Relaxed point defects in Ba4SbCl5 (Pmn21)

Each is one defect in a periodic cell, named by the atoms that it adds and removes. Nearby atoms may have rearranged, and its site needn't be the most stable one. Unless it was free, the lattice is the bulk crystal's, which may come from another functional.

Ba in place of one Cl atom (Ba25Cl29Sb6, charge +3), loosely relaxed in r2SCAN:
60
Lattice="0 0 -10.1982 0 -13.9374 0 -14.3091 0 0" pbc="T T T"
Ba -7.155 -0.395 -10.112
Cl -12.442 -9.117 -9.792
Cl -1.877 -9.106 -9.788
Cl -7.158 -8.811 -9.839
Ba -0.009 -11.361 -8.398
Cl -12.344 -5.779 -8.363
Cl -1.961 -5.779 -8.344
Ba -9.592 -10.413 -8.185
Ba -4.724 -10.413 -8.184
Cl -7.155 -5.193 -8.125
Cl -0.003 -0.321 -8.057
Cl -9.594 -13.92 -8.037
Cl -4.71 -13.92 -8.038
Ba -14.303 -3.499 -7.72
Ba -4.782 -3.252 -7.489
Ba -9.516 -3.246 -7.488
Ba -14.3 -8.101 -7.371
Cl -9.631 -7.476 -7.367
Cl -4.682 -7.474 -7.374
Cl -2.255 -2.055 -6.021
Cl -12.041 -2.045 -6.026
Sb -12.114 -10.788 -5.859
Sb -2.198 -10.788 -5.855
Cl -7.15 -1.781 -5.948
Sb -7.159 -10.675 -5.77
Ba -7.154 -7.181 -5.55
Cl -14.295 -5.83 -5.255
Ba -9.463 -13.17 -5.111
Ba -4.854 -13.171 -5.113
Ba -0.003 -13.537 -4.942
Ba -11.451 -7.46 -4.872
Ba -2.849 -7.451 -4.89
Cl -9.463 -4.919 -4.826
Cl -4.85 -4.921 -4.823
Cl -11.75 -13.851 -3.078
Cl -2.568 -13.851 -3.081
Ba -11.769 -3.234 -3.098
Ba -2.547 -3.234 -3.096
Cl -7.156 -13.75 -2.966
Cl 0.001 -8.614 -2.986
Ba -7.159 -3.282 -3.042
Cl -9.673 -8.691 -2.651
Cl -4.643 -8.685 -2.672
Ba -12.012 -10.669 -2.4
Ba -2.303 -10.66 -2.401
Ba -7.156 -10.47 -2.353
Cl -7.159 -6.306 -2.375
Cl -11.748 -6.112 -2.174
Cl -2.563 -6.115 -2.183
Cl -0.005 -12.4 -1.138
Sb -0.004 -2.857 -0.916
Cl -9.571 -11.975 -0.785
Cl -4.739 -11.97 -0.786
Ba -0.004 -6.373 -0.704
Sb -9.498 -2.918 -0.618
Sb -4.815 -2.923 -0.62
Ba -9.42 -6.399 -0.208
Ba -4.895 -6.403 -0.218
Ba -11.847 -0.554 -0.027
Ba -2.465 -0.556 -0.03

Ba in place of one Cl atom (Ba25Cl29Sb6, charge -1, atomic moments summing to 0.6 μB), relaxed in r2SCAN:
60
Lattice="0 0 -10.1982 0 -13.9374 0 -14.3091 0 0" pbc="T T T"
Cl -11.935 -8.812 -9.98
Cl -2.385 -8.816 -9.974
Cl -7.152 -8.82 -9.916
Ba -11.505 -0.509 -9.753
Ba -2.798 -0.5 -9.709
Cl -14.293 -13.865 -8.312
Ba -14.306 -10.58 -8.348
Ba -9.522 -10.463 -8.226
Ba -4.771 -10.449 -8.212
Cl -7.145 -5.38 -8.177
Cl -2.313 -5.222 -8.068
Cl -12.03 -5.245 -8.029
Cl -5.236 -0.078 -7.984
Cl -9.09 -0.042 -8.005
Ba -9.498 -3.509 -7.532
Ba -4.833 -3.465 -7.521
Cl -9.61 -7.548 -7.38
Ba -0.006 -3.244 -7.353
Cl -0.026 -7.702 -7.304
Cl -4.696 -7.55 -7.343
Cl -2.556 -1.741 -6.151
Cl -11.742 -1.76 -6.149
Sb -11.886 -11.008 -5.897
Sb -2.407 -11.028 -5.889
Cl -7.19 -2.104 -5.868
Sb -7.152 -10.834 -5.799
Ba -7.165 -7.353 -5.455
Ba -14.292 -13.353 -5.251
Ba -11.973 -7.444 -5.305
Ba -2.35 -7.447 -5.262
Ba -9.488 -13.329 -5.091
Ba -4.811 -13.324 -5.088
Cl -9.594 -5.027 -4.779
Cl -4.714 -4.995 -4.777
Cl -0.021 -5.03 -4.806
Cl -0.015 -8.596 -3.159
Cl -7.149 -13.856 -3.084
Ba -7.15 -3.472 -3.064
Ba -12.058 -3.239 -3.091
Ba -2.259 -3.226 -3.078
Cl -9.64 -8.591 -3.042
Cl -4.649 -8.597 -3.031
Cl -11.617 -13.883 -2.83
Cl -2.715 -13.884 -2.802
Ba -7.145 -10.407 -2.452
Ba -11.987 -10.611 -2.431
Ba -2.325 -10.629 -2.414
Cl -7.138 -6.399 -2.305
Cl -12.029 -6.179 -2.236
Cl -2.295 -6.16 -2.211
Ba -0.007 -13.745 -1.489
Cl -9.362 -11.976 -0.832
Cl -4.959 -11.983 -0.794
Sb -9.54 -3.025 -0.707
Sb -4.768 -3.007 -0.698
Sb -14.299 -2.924 -0.483
Ba -9.593 -6.55 -0.372
Ba -4.709 -6.528 -0.326
Ba -7.155 -0.552 -0.153
Ba -0.004 -6.44 -0.118

Ba in place of one Cl atom (Ba25Cl29Sb6, charge -3, atomic moments summing to 0.6 μB), loosely relaxed in r2SCAN:
60
Lattice="0 0 -10.1982 0 -13.9374 0 -14.3091 0 0" pbc="T T T"
Cl -7.16 -8.813 -9.96
Cl -11.9 -8.726 -9.977
Cl -2.411 -8.725 -9.974
Ba -11.59 -0.547 -9.653
Ba -2.715 -0.563 -9.645
Ba -0.007 -10.645 -8.386
Ba -9.622 -10.534 -8.302
Ba -4.677 -10.535 -8.303
Cl -7.171 -5.397 -8.26
Cl -14.307 -0.003 -8.144
Cl -12.017 -5.258 -7.984
Cl -2.263 -5.268 -7.968
Cl -9.082 -0.035 -8.026
Cl -5.219 -0.012 -8.036
Ba -9.515 -3.466 -7.606
Ba -4.781 -3.515 -7.608
Cl -9.62 -7.606 -7.416
Cl -4.695 -7.591 -7.426
Cl -14.3 -7.755 -7.302
Ba -14.301 -3.218 -7.256
Cl -11.65 -1.769 -6.073
Cl -2.665 -1.788 -6.084
Cl -7.128 -2.162 -5.995
Sb -11.892 -11.02 -5.859
Sb -2.417 -11.021 -5.851
Sb -7.152 -10.851 -5.88
Ba -7.158 -7.364 -5.568
Ba -11.959 -7.498 -5.273
Ba -2.342 -7.507 -5.278
Ba -14.307 -13.337 -5.115
Ba -9.53 -13.312 -5.09
Ba -4.785 -13.324 -5.095
Cl -9.561 -5.051 -4.864
Cl -4.757 -5.069 -4.851
Cl -14.304 -5.101 -4.785
Cl -7.159 -0.094 -3.183
Cl -0.001 -8.578 -3.133
Ba -7.161 -3.47 -3.15
Ba -12.092 -3.2 -3.068
Ba -2.226 -3.204 -3.068
Cl -9.686 -8.582 -3.048
Cl -4.63 -8.582 -3.04
Cl -11.666 -13.871 -2.832
Cl -2.662 -13.882 -2.829
Ba -7.158 -10.327 -2.539
Cl -7.166 -6.418 -2.39
Ba -12.029 -10.663 -2.329
Ba -2.289 -10.67 -2.322
Cl -12.012 -6.138 -2.234
Cl -2.293 -6.143 -2.236
Ba -0.007 -13.709 -1.313
Cl -9.237 -11.988 -0.94
Cl -5.086 -11.986 -0.941
Sb -9.523 -3.016 -0.768
Sb -4.797 -3.032 -0.763
Ba -9.575 -6.534 -0.385
Ba -4.745 -6.55 -0.411
Sb -0.001 -2.953 -0.419
Ba -7.15 -0.538 -0.206
Ba -14.306 -6.45 -0.1

Ba in place of one Cl atom (Ba25Cl29Sb6, charge +2, atomic moments summing to 0.2 μB), loosely relaxed in r2SCAN:
60
Lattice="0 0 -10.1982 0 -13.9374 0 -14.3091 0 0" pbc="T T T"
Ba -11.915 -0.515 -10.159
Ba -2.396 -0.513 -10.158
Ba -7.155 -0.442 -10.152
Cl -7.154 -8.994 -10.032
Cl -11.957 -8.856 -9.869
Cl -2.354 -8.856 -9.868
Ba 0 -6.656 -9.89
Cl -7.153 -5.246 -8.329
Ba -9.513 -10.606 -8.24
Ba -4.796 -10.608 -8.241
Ba 0 -10.566 -8.098
Cl 0.001 -0.113 -8.104
Cl -9.545 -0.015 -8.113
Cl -4.766 -0.015 -8.111
Cl -11.969 -5.334 -8.023
Cl -2.345 -5.333 -8.028
Ba -9.502 -3.35 -7.561
Ba -4.81 -3.345 -7.56
Cl -9.35 -7.657 -7.486
Cl -4.96 -7.66 -7.483
Ba -0.001 -3.286 -7.502
Cl 0 -7.633 -6.828
Cl -11.852 -1.843 -6.06
Cl -2.454 -1.843 -6.06
Cl -7.158 -1.878 -5.995
Sb -7.154 -10.986 -5.864
Sb -11.909 -11.014 -5.799
Sb -2.397 -11.014 -5.8
Ba -11.53 -7.618 -5.474
Ba -2.779 -7.617 -5.474
Ba -7.155 -7.445 -5.303
Ba -14.307 -13.465 -5.059
Ba -9.502 -13.405 -5.098
Ba -4.803 -13.404 -5.096
Cl -9.41 -4.997 -4.906
Cl -4.896 -4.996 -4.907
Ba 0.001 -5.54 -3.318
Ba -11.551 -3.138 -3.15
Cl -9.484 -8.71 -3.075
Cl -4.821 -8.713 -3.082
Ba -7.153 -3.347 -3.114
Ba -2.761 -3.137 -3.148
Cl -11.916 -13.864 -2.975
Cl -7.153 -13.905 -2.989
Cl -2.389 -13.863 -2.975
Cl -0.001 -8.567 -2.74
Ba -7.152 -10.677 -2.485
Ba -11.921 -10.582 -2.406
Ba -2.382 -10.581 -2.405
Cl -11.628 -6.238 -2.444
Cl -2.676 -6.242 -2.44
Cl -7.148 -6.271 -2.29
Cl -9.571 -12.049 -0.897
Cl -4.732 -12.049 -0.898
Sb -14.307 -3.203 -0.908
Cl -14.305 -12.019 -0.818
Sb -9.49 -2.918 -0.682
Sb -4.818 -2.92 -0.682
Ba -9.432 -6.524 -0.273
Ba -4.871 -6.519 -0.264

Ba in place of one Cl atom (Ba25Cl29Sb6, charge -2, atomic moments summing to 0.3 μB), relaxed in r2SCAN:
60
Lattice="0 0 -10.1982 0 -13.9374 0 -14.3091 0 0" pbc="T T T"
Cl -11.891 -8.754 -9.96
Cl -2.42 -8.761 -9.954
Cl -7.147 -8.813 -9.931
Ba -11.553 -0.54 -9.658
Ba -2.793 -0.497 -9.696
Ba -0.008 -10.599 -8.362
Ba -9.571 -10.492 -8.251
Cl -0.025 -13.896 -8.244
Ba -4.739 -10.468 -8.245
Cl -7.169 -5.386 -8.203
Cl -12.048 -5.228 -7.993
Cl -2.297 -5.224 -8.028
Cl -5.25 -0.053 -8.001
Cl -9.083 -0.006 -8.007
Ba -9.514 -3.502 -7.556
Ba -4.831 -3.482 -7.558
Cl -9.621 -7.565 -7.39
Cl -4.704 -7.552 -7.366
Cl -0.014 -7.718 -7.298
Ba -0.026 -3.207 -7.287
Cl -2.639 -1.766 -6.116
Cl -11.697 -1.748 -6.14
Sb -11.888 -11.023 -5.873
Sb -2.419 -11.016 -5.879
Cl -7.186 -2.132 -5.926
Sb -7.157 -10.826 -5.832
Ba -7.174 -7.354 -5.493
Ba -11.97 -7.484 -5.279
Ba -2.349 -7.478 -5.261
Ba -0.001 -13.338 -5.202
Ba -9.501 -13.313 -5.074
Ba -4.791 -13.308 -5.097
Cl -0.015 -5.063 -4.796
Cl -9.579 -5.034 -4.802
Cl -4.728 -5.012 -4.803
Cl -14.305 -8.567 -3.212
Ba -7.152 -3.459 -3.095
Ba -12.081 -3.219 -3.083
Ba -2.231 -3.226 -3.075
Cl -7.126 -0.006 -3.127
Cl -9.648 -8.588 -3.032
Cl -4.621 -8.585 -3.026
Cl -11.616 -13.903 -2.819
Cl -2.687 -13.911 -2.834
Ba -7.126 -10.374 -2.487
Ba -12.032 -10.635 -2.359
Ba -2.252 -10.642 -2.35
Cl -7.136 -6.397 -2.338
Cl -12.019 -6.158 -2.224
Cl -2.274 -6.15 -2.203
Ba -14.304 -13.683 -1.453
Cl -9.279 -11.977 -0.885
Cl -4.993 -11.999 -0.845
Sb -9.541 -3.017 -0.722
Sb -4.784 -3.015 -0.72
Ba -9.571 -6.543 -0.383
Ba -4.711 -6.532 -0.357
Sb -14.302 -2.903 -0.45
Ba -7.169 -0.543 -0.172
Ba -14.301 -6.429 -0.084

Ba in place of one Cl atom (Ba25Cl29Sb6, charge -4, atomic moments summing to 0.3 μB), loosely relaxed in r2SCAN:
60
Lattice="0 0 -10.1982 0 -13.9374 0 -14.3091 0 0" pbc="T T T"
Cl -7.167 -8.829 -9.977
Cl -11.88 -8.743 -9.976
Cl -2.434 -8.728 -9.979
Ba -11.6 -0.529 -9.689
Ba -2.694 -0.537 -9.693
Ba -0.004 -10.658 -8.392
Ba -9.599 -10.534 -8.283
Ba -4.68 -10.539 -8.296
Cl -7.171 -5.379 -8.235
Cl 0.001 -0.022 -8.15
Cl -11.968 -5.29 -8.08
Cl -2.32 -5.287 -8.043
Cl -9.1 -0.03 -8.045
Cl -5.179 -0.016 -8.046
Ba -9.515 -3.41 -7.591
Ba -4.79 -3.449 -7.6
Cl -9.595 -7.626 -7.371
Cl -4.721 -7.617 -7.393
Cl -14.307 -7.752 -7.312
Ba -14.302 -3.254 -7.257
Cl -11.687 -1.759 -6.059
Cl -2.64 -1.799 -6.05
Cl -7.13 -2.082 -5.966
Sb -11.883 -11.028 -5.866
Sb -2.424 -11.021 -5.852
Sb -7.149 -10.876 -5.88
Ba -7.156 -7.383 -5.487
Ba -11.958 -7.523 -5.265
Ba -2.355 -7.528 -5.27
Ba -14.307 -13.361 -5.143
Ba -9.527 -13.366 -5.107
Ba -4.783 -13.359 -5.102
Cl -4.788 -5.064 -4.867
Cl -9.563 -5.035 -4.871
Cl -14.299 -5.144 -4.802
Cl -0.002 -8.586 -3.174
Cl -7.159 -0.023 -3.15
Cl -9.641 -8.572 -3.074
Cl -4.688 -8.57 -3.052
Ba -7.157 -3.438 -3.149
Ba -12.089 -3.209 -3.095
Ba -2.205 -3.201 -3.081
Cl -11.646 -13.871 -2.855
Cl -2.67 -13.873 -2.852
Ba -7.169 -10.413 -2.54
Ba -12.012 -10.669 -2.342
Ba -2.305 -10.67 -2.328
Cl -7.176 -6.358 -2.324
Cl -12.001 -6.157 -2.226
Cl -2.307 -6.155 -2.237
Ba -14.308 -13.744 -1.38
Cl -9.26 -12.001 -0.896
Cl -5.068 -11.992 -0.91
Sb -9.524 -2.984 -0.773
Sb -4.793 -3.005 -0.77
Ba -4.741 -6.51 -0.351
Sb -14.296 -2.958 -0.422
Ba -9.587 -6.481 -0.306
Ba -7.144 -0.539 -0.186
Ba -14.307 -6.423 -0.078

Ba in place of one Sb atom (Ba25Cl30Sb5, charge +1, atomic moments summing to 0.8 μB), relaxed in r2SCAN:
60
Lattice="0 0 -10.1982 0 -13.9374 0 -14.3091 0 0" pbc="T T T"
Ba -11.678 -0.329 -10.172
Cl -2.377 -9.031 -9.963
Cl -11.825 -9.046 -9.938
Cl -7.114 -8.824 -9.877
Ba -2.651 -0.033 -9.909
Cl -14.217 -0.691 -8.391
Cl -7.04 -5.298 -8.308
Ba -14.289 -10.552 -8.155
Ba -9.476 -10.511 -8.175
Ba -4.789 -10.511 -8.17
Cl -2.313 -5.228 -8.195
Cl -9.352 -13.919 -8.132
Cl -5.114 -13.889 -8.059
Cl -12.04 -5.223 -8.093
Ba -4.721 -3.255 -7.68
Ba -9.487 -3.465 -7.587
Cl -4.6 -7.598 -7.36
Cl -9.568 -7.533 -7.441
Cl -0.022 -7.698 -7.236
Ba -0.012 -3.442 -6.916
Cl -2.591 -1.635 -6.099
Cl -7.158 -2.013 -5.956
Cl -11.669 -1.875 -6.023
Sb -11.919 -11.055 -5.873
Sb -2.35 -11.137 -5.882
Sb -7.135 -10.829 -5.748
Ba -7.105 -7.289 -5.574
Ba -11.864 -7.471 -5.322
Ba -14.286 -13.603 -5.157
Ba -2.366 -7.582 -5.191
Ba -9.502 -13.397 -5.112
Ba -4.823 -13.388 -5.022
Cl -4.693 -4.967 -4.936
Cl -9.545 -5.038 -4.83
Cl -0.038 -5.377 -4.625
Ba -2.496 -3.2 -3.489
Ba -11.992 -3.348 -3.206
Cl -7.212 -13.889 -3.062
Ba -7.156 -3.426 -3.121
Cl -11.889 -13.877 -2.991
Cl -9.686 -8.595 -3.024
Cl -2.346 -13.895 -2.886
Cl -0.073 -8.726 -2.949
Cl -4.486 -8.556 -2.929
Ba -2.343 -10.767 -2.45
Ba -11.958 -10.658 -2.5
Ba -7.144 -10.304 -2.455
Cl -7.08 -6.393 -2.358
Cl -12.017 -6.226 -2.165
Cl -2.155 -5.881 -1.921
Cl -9.475 -11.952 -0.907
Cl -4.922 -11.95 -0.899
Sb -4.579 -2.817 -0.852
Sb -9.633 -2.951 -0.765
Cl -14.246 -12.096 -0.737
Ba -9.523 -6.557 -0.382
Ba -4.705 -6.516 -0.277
Ba -1.103 -3.27 -0.173
Ba -14.202 -6.984 -0.105
Ba -7.175 -0.494 -0.117

Ba in place of one Sb atom (Ba25Cl30Sb5, charge -1, atomic moments summing to 0.7 μB), loosely relaxed in r2SCAN:
60
Lattice="0 0 -10.1982 0 -13.9374 0 -14.3091 0 0" pbc="T T T"
Ba -14.239 -6.967 -10.169
Ba -11.807 -0.463 -10.19
Cl -11.829 -9 -9.946
Cl -2.408 -8.88 -9.884
Cl -7.128 -8.793 -9.922
Ba -2.372 -0.172 -9.825
Cl -2.211 -5.199 -8.304
Cl -9.469 -13.773 -8.218
Ba -4.616 -10.623 -8.162
Ba -9.493 -10.486 -8.212
Cl -6.944 -5.32 -8.196
Ba -0.125 -10.772 -8.113
Cl -12.084 -5.398 -8.066
Cl -4.984 -13.929 -8.036
Cl -14.025 -0.067 -7.989
Ba -9.519 -3.674 -7.639
Cl -9.523 -7.476 -7.496
Ba -4.689 -3.235 -7.497
Cl -4.54 -7.677 -7.343
Cl -0.079 -7.874 -7.199
Ba -14.209 -3.271 -7.216
Cl -2.331 -1.531 -6.212
Cl -7.398 -1.994 -6.148
Cl -11.585 -1.938 -6.045
Sb -11.907 -10.965 -5.844
Sb -7.112 -10.853 -5.807
Sb -2.377 -11.069 -5.606
Ba -7.075 -7.347 -5.581
Ba -11.898 -7.428 -5.399
Ba -9.485 -13.401 -5.199
Ba -2.33 -7.601 -5.07
Ba -4.82 -13.43 -4.991
Ba -0.004 -13.482 -4.878
Cl -4.71 -5.201 -4.938
Cl -0.002 -5.262 -4.832
Cl -9.571 -5.082 -4.803
Ba -2.845 -3.074 -3.619
Ba -11.97 -3.308 -3.203
Ba -7.057 -3.325 -3.218
Cl -9.671 -8.507 -3.072
Cl -7.269 -0.016 -3.063
Cl -11.73 -13.892 -3.011
Cl -2.484 -13.893 -2.782
Cl -0.084 -8.755 -2.8
Cl -4.552 -8.586 -2.842
Ba -11.9 -10.61 -2.505
Ba -7.165 -10.327 -2.483
Cl -7.061 -6.319 -2.391
Ba -2.421 -10.783 -2.181
Cl -12.149 -6.161 -2.14
Cl -2.183 -6.009 -2.077
Cl -14.103 -12.138 -0.883
Cl -5.11 -11.995 -0.88
Cl -9.457 -11.894 -0.944
Sb -9.576 -3.017 -0.789
Ba -1.231 -3.427 -0.673
Sb -4.665 -2.897 -0.699
Ba -9.536 -6.55 -0.514
Ba -4.727 -6.489 -0.232
Ba -7.172 -0.516 -0.047

Ba in place of one Sb atom (Ba25Cl30Sb5, charge -3), loosely relaxed in r2SCAN:
60
Lattice="0 0 -10.1982 0 -13.9374 0 -14.3091 0 0" pbc="T T T"
Ba -2.368 -0.396 -10.063
Ba -11.903 -0.211 -10.014
Cl -2.586 -8.985 -9.943
Cl -11.825 -8.929 -9.943
Cl -7.176 -8.778 -9.89
Cl -2.185 -5.261 -8.457
Cl -7.204 -5.289 -8.276
Ba -9.601 -10.559 -8.206
Ba -4.76 -10.559 -8.202
Cl -12.1 -5.347 -8.22
Cl -9.312 -13.893 -8.122
Cl -4.917 -13.916 -8.146
Ba -0.005 -10.741 -8.12
Cl -0.062 -0.043 -7.971
Ba -4.672 -3.428 -7.683
Ba -9.71 -3.271 -7.678
Cl -9.677 -7.605 -7.371
Cl -4.648 -7.552 -7.393
Cl -0.058 -7.848 -7.246
Ba -14.256 -3.139 -7.126
Cl -7.104 -2.029 -6.094
Cl -2.654 -1.818 -5.969
Cl -11.69 -1.565 -6.037
Sb -7.155 -10.824 -5.796
Sb -11.923 -10.98 -5.741
Sb -2.439 -11.046 -5.736
Ba -7.167 -7.276 -5.603
Ba -2.382 -7.553 -5.179
Ba -12.001 -7.493 -5.207
Ba -9.508 -13.354 -5.105
Ba -4.835 -13.43 -5.119
Cl -9.558 -5.016 -4.959
Cl -0.095 -5.306 -4.866
Cl -4.744 -5.029 -4.902
Ba -14.307 -13.517 -4.85
Ba -11.87 -3.126 -3.473
Ba -7.217 -3.394 -3.191
Ba -2.244 -3.278 -3.175
Cl -7.172 -0.055 -3.121
Cl -0.021 -8.753 -2.973
Cl -4.636 -8.565 -2.979
Cl -9.775 -8.527 -2.964
Cl -2.589 -13.878 -2.914
Cl -11.721 -13.801 -2.921
Ba -7.209 -10.277 -2.477
Cl -7.182 -6.372 -2.378
Ba -11.936 -10.739 -2.329
Ba -2.457 -10.745 -2.342
Cl -2.245 -6.173 -2.152
Cl -12.125 -6.04 -2.118
Cl -0.044 -12.162 -0.879
Cl -9.301 -11.952 -0.901
Cl -5.094 -11.931 -0.906
Sb -9.743 -2.941 -0.829
Sb -4.76 -2.941 -0.82
Ba -13.285 -3.531 -0.383
Ba -9.576 -6.478 -0.317
Ba -4.734 -6.468 -0.342
Ba -0.054 -7.099 -0.09
Ba -7.155 -0.495 -0.121

Ba in place of one Sb atom (Ba25Cl30Sb5, charge +2, atomic moments summing to 0.5 μB), loosely relaxed in r2SCAN:
60
Lattice="0 0 -10.1982 0 -13.9374 0 -14.3091 0 0" pbc="T T T"
Ba -11.613 -0.238 -10.091
Cl -2.366 -9.001 -9.983
Ba -2.698 -13.918 -9.857
Cl -11.837 -9.033 -9.928
Cl -7.115 -8.824 -9.856
Cl -14.222 -0.911 -8.571
Cl -2.387 -5.195 -8.4
Cl -7.063 -5.276 -8.294
Ba -4.807 -10.472 -8.15
Ba -14.289 -10.436 -8.156
Cl -11.813 -5.358 -8.154
Ba -9.469 -10.524 -8.149
Cl -5.113 -13.895 -8.007
Cl -9.339 -0.02 -8.031
Ba -4.741 -3.237 -7.692
Ba -9.463 -3.402 -7.546
Cl -9.512 -7.604 -7.368
Cl -4.588 -7.575 -7.349
Cl -0.029 -7.551 -7.242
Ba -14.214 -3.765 -7.223
Cl -2.393 -1.755 -6.165
Cl -11.851 -1.966 -6.002
Sb -2.336 -11.157 -5.898
Sb -11.942 -11.093 -5.876
Cl -7.126 -1.994 -5.905
Sb -7.126 -10.848 -5.736
Ba -7.092 -7.296 -5.527
Ba -11.841 -7.487 -5.304
Ba -14.279 -13.627 -5.196
Ba -2.363 -7.559 -5.162
Ba -9.505 -13.404 -5.032
Ba -4.831 -13.399 -4.993
Cl -4.725 -4.997 -4.967
Cl -9.583 -5.008 -4.822
Cl -0.021 -5.257 -4.644
Ba -2.628 -3.228 -3.535
Ba -11.954 -3.386 -3.156
Ba -7.22 -3.419 -3.091
Cl -7.201 -13.835 -3.012
Cl -0.069 -8.703 -2.99
Cl -9.679 -8.62 -3.015
Cl -11.962 -13.911 -2.934
Cl -4.489 -8.558 -2.936
Cl -2.28 -0.001 -2.843
Ba -2.333 -10.758 -2.452
Ba -11.968 -10.653 -2.483
Ba -7.142 -10.311 -2.428
Cl -7.104 -6.378 -2.332
Cl -11.973 -6.253 -2.187
Cl -2.168 -5.853 -1.968
Cl -9.482 -11.938 -0.874
Cl -4.898 -11.919 -0.863
Sb -4.635 -2.765 -0.868
Cl -14.261 -12.076 -0.69
Sb -9.687 -2.917 -0.714
Ba -9.516 -6.554 -0.308
Ba -4.72 -6.512 -0.279
Ba -1.199 -3.111 -0.348
Ba -14.182 -6.923 -0.162
Ba -7.194 -0.456 -0.082
